Relaxed structures: Fd-3m TiW(111) [bcc (111)] on Fm-3m Cs2TeBr6(111)

3 cells of TiW(111) on 1 of Cs2TeBr6(111), with [11-2] along [10-1]; the film is strained by −1.0% and −1.0% in the plane and +1.1% along its normal. The learned potential PET-MAD placed the film on the substrate, for up to three pairs of terminations. DFT then relaxed up to 6 Å on each side of the interface, with the rest of the substrate held and the rest of the film rigid, and the same atoms of each slab alone.

The interface (18 Br, 6 Cs, 3 Te, 24 Ti and 24 W atoms), relaxed in r2SCAN+rVV10:
75
Lattice="7.692 0 0 -3.846 6.6614 0 0 0 48" pbc="T T F"
Br -1.913 3.342 7.469
Br 1.911 3.341 7.47
Br -0.002 6.653 7.46
Cs 0.005 0.001 7.618
Te 3.848 2.221 8.997
Br 1.94 1.119 10.605
Br 5.75 1.124 10.602
Cs 0.004 4.444 10.645
Br 3.847 4.417 10.605
Br 0 2.224 13.784
Cs 3.846 2.22 13.781
Br -1.92 5.549 13.784
Br 1.92 5.549 13.784
Te 0 4.441 15.351
Cs 0 0 16.921
Br -1.92 3.333 16.918
Br 1.92 3.333 16.918
Br 0 6.658 16.918
Br 6.002 0.986 19.9
Cs 0.18 4.32 19.908
Br 4.129 4.299 20.593
Br 2.181 0.933 20.733
Te -3.013 6.116 22.383
Cs 4.904 1.384 23.043
Br 2.82 4.479 24.157
Br 1.719 1.098 25.099
Br -1.13 3.907 25.137
Ti -0.433 1.803 26.745
Ti 3.093 4.328 26.689
Ti -0.6 6.133 26.738
W -1.893 4.033 27.743
W 2.019 1.849 27.761
W 1.964 6.313 27.861
W 4.54 1.847 28.518
W 0.705 4.034 28.553
W -3.131 6.251 28.552
Ti 3.276 4.039 29.444
Ti -0.573 1.844 29.472
Ti -0.597 6.263 29.469
Ti 1.991 1.831 30.454
Ti -1.873 4.044 30.467
Ti 1.977 6.273 30.452
W 0.694 4.044 31.346
W -3.146 6.269 31.348
W 4.541 1.83 31.378
W -0.586 1.829 32.27
W 3.26 4.049 32.27
W -0.586 6.27 32.27
Ti 1.978 1.829 33.195
Ti -1.868 4.049 33.195
Ti 1.978 6.27 33.195
Ti 4.542 1.829 34.121
Ti 0.696 4.049 34.121
Ti -3.15 6.27 34.121
W -0.586 1.829 35.046
W 3.26 4.049 35.046
W -0.586 6.27 35.046
W 1.978 1.829 35.961
W -1.868 4.049 35.961
W 1.978 6.269 35.961
Ti 4.542 1.829 36.866
Ti 0.696 4.05 36.866
Ti -3.15 6.27 36.866
Ti -0.586 1.831 37.818
Ti 3.26 4.051 37.818
Ti -0.586 6.271 37.818
W 1.981 1.826 38.805
W -1.865 4.047 38.805
W 1.981 6.267 38.805
W 4.547 1.824 39.51
W 0.701 4.044 39.51
W -3.145 6.265 39.51
Ti -0.585 1.83 40.524
Ti 3.261 4.05 40.524
Ti -0.584 6.271 40.524

The slab of Fm-3m Cs2TeBr6(111) alone (18 Br, 6 Cs and 3 Te atoms), relaxed in r2SCAN+rVV10:
27
Lattice="7.692 0 0 -3.846 6.6614 0 0 0 28.8" pbc="T T F"
Br -1.913 3.342 6.522
Br 1.911 3.341 6.523
Br -0.002 6.653 6.513
Cs 0.005 0.001 6.671
Te 3.848 2.221 8.05
Br 1.94 1.119 9.658
Br 5.75 1.124 9.655
Cs 0.004 4.444 9.698
Br 3.847 4.417 9.658
Br 0 2.224 12.837
Cs 3.846 2.22 12.834
Br -1.92 5.549 12.837
Br 1.92 5.549 12.837
Te 0 4.441 14.404
Cs 0 0 15.974
Br -1.92 3.333 15.971
Br 1.92 3.333 15.971
Br 0 6.658 15.971
Br 1.899 1.097 19.145
Br 5.783 1.1 19.147
Cs 0.003 4.437 19.115
Br 3.844 4.459 19.14
Te 3.845 6.656 20.755
Cs 3.842 2.218 22.115
Br -0.005 2.227 22.287
Br -1.913 5.542 22.286
Br 1.909 5.539 22.285

The strained slab of Fd-3m TiW(111) [bcc (111)] alone (24 Ti and 24 W atoms), relaxed in r2SCAN+rVV10:
48
Lattice="7.692 0 0 -3.846 6.6614 0 0 0 26.88" pbc="T T F"
Ti -0.588 1.845 6.576
Ti 3.258 4.065 6.576
Ti -0.588 6.286 6.576
W 1.974 1.842 7.593
W -1.872 4.062 7.593
W 1.974 6.283 7.593
W 4.537 1.84 8.285
W 0.691 4.06 8.285
W -3.155 6.281 8.285
Ti -0.591 1.841 9.258
Ti 3.255 4.062 9.258
Ti -0.591 6.282 9.258
Ti 1.971 1.837 10.208
Ti -1.875 4.057 10.208
Ti 1.971 6.278 10.208
W 4.534 1.835 11.131
W 0.688 4.056 11.131
W -3.158 6.276 11.131
W -0.594 1.838 12.051
W 3.252 4.058 12.051
W -0.594 6.279 12.051
Ti 1.97 1.838 12.976
Ti -1.876 4.058 12.976
Ti 1.97 6.279 12.976
Ti 4.534 1.838 13.901
Ti 0.688 4.058 13.901
Ti -3.158 6.279 13.901
W -0.594 1.838 14.826
W 3.252 4.058 14.826
W -0.594 6.279 14.826
W 1.97 1.837 15.741
W -1.876 4.058 15.741
W 1.97 6.278 15.741
Ti 4.534 1.838 16.646
Ti 0.688 4.059 16.646
Ti -3.158 6.279 16.646
Ti -0.593 1.839 17.599
Ti 3.253 4.06 17.599
Ti -0.593 6.28 17.599
W 1.973 1.835 18.585
W -1.873 4.056 18.585
W 1.973 6.276 18.585
W 4.539 1.833 19.291
W 0.693 4.053 19.291
W -3.153 6.274 19.291
Ti -0.592 1.839 20.304
Ti 3.254 4.059 20.304
Ti -0.592 6.28 20.304

The interface (18 Br, 6 Cs, 3 Te, 24 Ti and 24 W atoms), relaxed in r2SCAN+rVV10:
75
Lattice="7.692 0 0 -3.846 6.6614 0 0 0 46.08" pbc="T T F"
Br -1.913 3.342 6.668
Br 1.911 3.341 6.669
Br -0.002 6.653 6.659
Cs 0.005 0.001 6.817
Te 3.848 2.221 8.197
Br 1.94 1.119 9.804
Br 5.75 1.124 9.801
Cs 0.004 4.444 9.845
Br 3.847 4.417 9.805
Br 0 2.224 12.983
Cs 3.846 2.22 12.98
Br -1.92 5.549 12.983
Br 1.92 5.549 12.983
Te 0 4.441 14.55
Cs 0 0 16.12
Br -1.92 3.333 16.118
Br 1.92 3.333 16.118
Br 0 6.658 16.118
Br 5.974 0.983 19.12
Cs 0.169 4.297 19.113
Br 2.206 0.869 19.718
Br 4.053 4.245 19.989
Te -2.985 6.228 21.527
Cs 5.08 1.591 22.334
Br 1.518 1.885 23.371
Br 3.348 5.17 24.142
Br -0.518 4.835 24.193
W 1.37 1.698 25.894
W 5.146 3.929 25.935
W 1.289 6.124 25.942
W 3.862 1.696 26.727
W 0.034 3.872 26.683
W 3.871 6.162 26.686
Ti 6.454 1.688 27.418
Ti 2.553 3.888 27.468
Ti -1.296 6.155 27.475
Ti 1.284 1.687 28.526
Ti 5.147 3.914 28.454
Ti 1.293 6.125 28.452
W 3.859 1.688 29.39
W 0.016 3.897 29.406
W 3.86 6.137 29.4
W 6.425 1.688 30.296
W 2.578 3.909 30.294
W -1.268 6.13 30.293
Ti 1.302 1.69 31.228
Ti 5.148 3.911 31.228
Ti 1.302 6.131 31.228
Ti 3.866 1.69 32.153
Ti 0.02 3.911 32.153
Ti 3.866 6.131 32.153
W 6.43 1.69 33.079
W 2.584 3.911 33.079
W -1.262 6.131 33.079
W 1.302 1.69 34.004
W 5.148 3.911 34.004
W 1.302 6.131 34.004
Ti 3.866 1.691 34.908
Ti 0.02 3.911 34.908
Ti 3.866 6.131 34.908
Ti 6.428 1.69 35.832
Ti 2.582 3.911 35.832
Ti -1.264 6.131 35.832
W 1.301 1.69 36.778
W 5.147 3.91 36.778
W 1.301 6.131 36.778
W 3.868 1.69 37.744
W 0.022 3.91 37.744
W 3.868 6.131 37.744
Ti 6.43 1.687 38.508
Ti 2.584 3.908 38.508
Ti -1.262 6.128 38.508
Ti 1.295 1.688 39.38
Ti 5.141 3.908 39.38
Ti 1.295 6.129 39.38

The strained slab of Fd-3m TiW(111) [bcc (111)] alone (24 Ti and 24 W atoms), relaxed in r2SCAN+rVV10:
48
Lattice="7.692 0 0 -3.846 6.6614 0 0 0 26.88" pbc="T T F"
W 1.292 1.682 6.766
W 5.138 3.903 6.766
W 1.292 6.123 6.765
W 3.858 1.685 7.488
W 0.012 3.905 7.488
W 3.858 6.126 7.488
Ti 6.423 1.686 8.18
Ti 2.577 3.906 8.179
Ti -1.269 6.127 8.179
Ti 1.293 1.684 9.254
Ti 5.139 3.905 9.254
Ti 1.293 6.125 9.254
W 3.856 1.683 10.155
W 0.01 3.904 10.155
W 3.856 6.124 10.155
W 6.422 1.686 11.043
W 2.576 3.907 11.043
W -1.27 6.127 11.042
Ti 1.294 1.688 11.979
Ti 5.14 3.908 11.979
Ti 1.294 6.128 11.979
Ti 3.858 1.688 12.904
Ti 0.012 3.908 12.904
Ti 3.858 6.128 12.904
W 6.422 1.688 13.829
W 2.576 3.908 13.829
W -1.27 6.128 13.829
W 1.294 1.688 14.755
W 5.14 3.908 14.755
W 1.294 6.128 14.755
Ti 3.858 1.688 15.659
Ti 0.012 3.908 15.659
Ti 3.858 6.129 15.659
Ti 6.42 1.688 16.583
Ti 2.574 3.908 16.583
Ti -1.272 6.129 16.583
W 1.293 1.687 17.529
W 5.139 3.908 17.529
W 1.293 6.128 17.529
W 3.859 1.687 18.494
W 0.013 3.908 18.494
W 3.859 6.128 18.494
Ti 6.422 1.684 19.259
Ti 2.576 3.905 19.259
Ti -1.27 6.125 19.259
Ti 1.287 1.685 20.131
Ti 5.133 3.905 20.131
Ti 1.287 6.126 20.131
